Relaxed structures: SrAu2SnSe4

Films of SrAu2SnSe4 with (010) faces were cut to different thicknesses. Each has the bulk's composition, and bare surfaces. Indices refer to the conventional cell of the ordered crystal (I222). The in-plane lattice was held at the bulk's, and all atoms relaxed.

The (010) surface of SrAu2SnSe4 (I222), 7.9 Å film, relaxed in r2SCAN (VASP):
16
Lattice="8.5246 0 0 0 6.814 0 0 0 19.9957" pbc="T T F"
Se 1.588 1.559 6.393
Au 0 3.407 6.379
Se 6.936 5.255 6.393
Sn 0 0 7.648
Sr 4.262 3.407 8.412
Se 7.056 1.439 9.286
Se 1.469 5.375 9.286
Au 0 3.407 9.356
Au 4.262 0 10.64
Se 2.794 1.968 10.71
Se 5.731 4.846 10.71
Sr 0 0 11.584
Sn 4.262 3.407 12.347
Au 4.262 0 13.617
Se 5.851 1.848 13.603
Se 2.674 4.966 13.603

The (010) surface of SrAu2SnSe4 (I222), 7.9 Å film, relaxed in PBEsol (GPAW):
16
Lattice="8.0556 0 0 0 6.8001 0 0 0 19.9957" pbc="T T F"
Se 1.593 1.56 6.429
Se 6.462 5.24 6.429
Au 0 3.4 6.454
Sn 0 0 7.694
Sr 4.028 3.4 8.36
Se 6.58 1.42 9.323
Se 1.476 5.38 9.323
Au 0 3.4 9.384
Au 4.028 0 10.612
Se 2.552 1.98 10.673
Se 5.504 4.82 10.673
Sr 0 0 11.636
Sn 4.028 3.4 12.302
Au 4.028 0 13.541
Se 5.621 1.84 13.567
Se 2.435 4.96 13.567

The (010) surface of SrAu2SnSe4 (I222), 11.8 Å film, relaxed in r2SCAN (VASP):
24
Lattice="8.5246 0 0 0 6.814 0 0 0 23.9447" pbc="T T F"
Se 1.563 1.537 6.489
Au 0 3.407 6.499
Se 6.961 5.277 6.489
Sn 0 0 7.834
Sr 4.262 3.407 8.181
Se 7.07 1.436 9.453
Au 0 3.407 9.491
Se 1.454 5.378 9.453
Au 4.262 0 10.466
Se 2.787 1.948 10.466
Se 5.738 4.866 10.466
Sr 0 0 11.972
Sn 4.262 3.407 11.972
Au 4.262 0 13.479
Se 5.738 1.948 13.479
Se 2.787 4.866 13.479
Se 1.454 1.436 14.492
Au 0 3.407 14.454
Se 7.07 5.378 14.492
Sr 4.262 3.407 15.764
Sn 0 0 16.111
Au 0 3.407 17.445
Se 6.961 1.537 17.456
Se 1.563 5.277 17.456

The (010) surface of SrAu2SnSe4 (I222), 15.8 Å film, relaxed in r2SCAN (VASP):
32
Lattice="8.5246 0 0 0 6.814 0 0 0 27.8937" pbc="T T F"
Se 1.572 1.545 6.45
Au 0 3.407 6.45
Se 6.952 5.269 6.45
Sn 0 0 7.766
Sr 4.262 3.407 8.227
Se 7.056 1.444 9.377
Au 0 3.407 9.433
Se 1.469 5.37 9.377
Se 2.805 1.962 10.532
Se 5.719 4.852 10.532
Au 4.262 0 10.559
Sr 0 0 11.816
Sn 4.262 3.407 12.091
Au 4.262 0 13.58
Se 5.721 1.952 13.601
Se 2.803 4.862 13.601
Se 1.459 1.455 14.293
Au 0 3.407 14.314
Se 7.065 5.359 14.293
Sn 0 0 15.802
Sr 4.262 3.407 16.077
Au 0 3.407 17.335
Se 7.067 1.445 17.361
Se 1.457 5.369 17.361
Au 4.262 0 18.461
Se 2.793 1.963 18.517
Se 5.731 4.851 18.517
Sr 0 0 19.666
Sn 4.262 3.407 20.128
Au 4.262 0 21.444
Se 5.835 1.862 21.444
Se 2.69 4.952 21.444

The (010) surface of SrAu2SnSe4 (I222), 15.8 Å film, relaxed in PBEsol (GPAW):
32
Lattice="8.0556 0 0 0 6.8001 0 0 0 27.8937" pbc="T T F"
Se 1.574 1.543 6.472
Au 0 3.4 6.51
Se 6.482 5.257 6.472
Sn 0 0 7.798
Sr 4.028 3.4 8.226
Se 6.579 1.424 9.407
Au 0 3.4 9.442
Se 1.476 5.376 9.407
Se 2.546 1.965 10.523
Se 5.509 4.835 10.523
Au 4.028 0 10.567
Sr 0 0 11.872
Sn 4.028 3.4 12.065
Au 4.028 0 13.504
Se 5.513 1.957 13.565
Se 2.543 4.843 13.565
Se 1.485 1.443 14.329
Se 6.571 5.357 14.329
Au 0 3.4 14.389
Sn 0 0 15.829
Sr 4.028 3.4 16.022
Au 0 3.4 17.327
Se 6.574 1.435 17.371
Se 1.481 5.365 17.371
Au 4.028 0 18.452
Se 2.552 1.976 18.487
Se 5.504 4.824 18.487
Sr 0 0 19.668
Sn 4.028 3.4 20.096
Au 4.028 0 21.383
Se 5.601 1.857 21.422
Se 2.454 4.943 21.422

The (010) surface of SrAu2SnSe4 (I222), 19.7 Å film, relaxed in r2SCAN (VASP):
40
Lattice="8.5246 0 0 0 6.814 0 0 0 31.8427" pbc="T T F"
Se 1.57 1.542 6.452
Au 0 3.407 6.454
Se 6.955 5.272 6.452
Sn 0 0 7.777
Sr 4.262 3.407 8.202
Se 7.061 1.441 9.391
Au 0 3.407 9.441
Se 1.463 5.373 9.391
Au 4.262 0 10.512
Se 2.798 1.956 10.502
Se 5.727 4.858 10.502
Sr 0 0 11.862
Sn 4.262 3.407 12.039
Au 4.262 0 13.529
Se 5.74 1.941 13.529
Se 2.785 4.873 13.529
Se 1.443 1.441 14.364
Au 0 3.407 14.408
Se 7.082 5.373 14.364
Sn 0 0 15.921
Sr 4.262 3.407 15.921
Au 0 3.407 17.435
Se 7.082 1.441 17.479
Se 1.443 5.373 17.479
Au 4.262 0 18.314
Se 2.785 1.941 18.314
Se 5.74 4.873 18.314
Sn 4.262 3.407 19.804
Sr 0 0 19.98
Au 4.262 0 21.331
Se 5.727 1.956 21.341
Se 2.798 4.858 21.341
Au 0 3.407 22.402
Se 1.463 1.441 22.451
Se 7.061 5.373 22.451
Sr 4.262 3.407 23.641
Sn 0 0 24.065
Se 6.955 1.542 25.39
Au 0 3.407 25.388
Se 1.57 5.272 25.39

The (010) surface of SrAu2SnSe4 (I222), 19.7 Å film, relaxed in PBEsol (GPAW):
40
Lattice="8.0556 0 0 0 6.8001 0 0 0 31.8427" pbc="T T F"
Se 1.573 1.542 6.471
Au 0 3.4 6.51
Se 6.483 5.258 6.471
Sn 0 0 7.8
Sr 4.028 3.4 8.218
Se 6.582 1.423 9.411
Au 0 3.4 9.442
Se 1.474 5.377 9.411
Au 4.028 0 10.548
Se 2.541 1.962 10.511
Se 5.514 4.838 10.511
Sr 0 0 11.89
Sn 4.028 3.4 12.04
Au 4.028 0 13.484
Se 5.527 1.948 13.524
Se 2.529 4.852 13.524
Se 1.467 1.43 14.376
Se 6.588 5.37 14.376
Au 0 3.4 14.453
Sn 0 0 15.921
Sr 4.028 3.4 15.921
Au 0 3.4 17.389
Se 6.588 1.43 17.467
Se 1.467 5.37 17.467
Se 2.529 1.948 18.319
Se 5.527 4.852 18.319
Au 4.028 0 18.359
Sn 4.028 3.4 19.803
Sr 0 0 19.953
Au 4.028 0 21.295
Se 5.514 1.962 21.332
Se 2.541 4.838 21.332
Se 1.474 1.423 22.432
Au 0 3.4 22.401
Se 6.582 5.377 22.432
Sr 4.028 3.4 23.625
Sn 0 0 24.043
Au 0 3.4 25.333
Se 6.483 1.542 25.372
Se 1.573 5.258 25.372
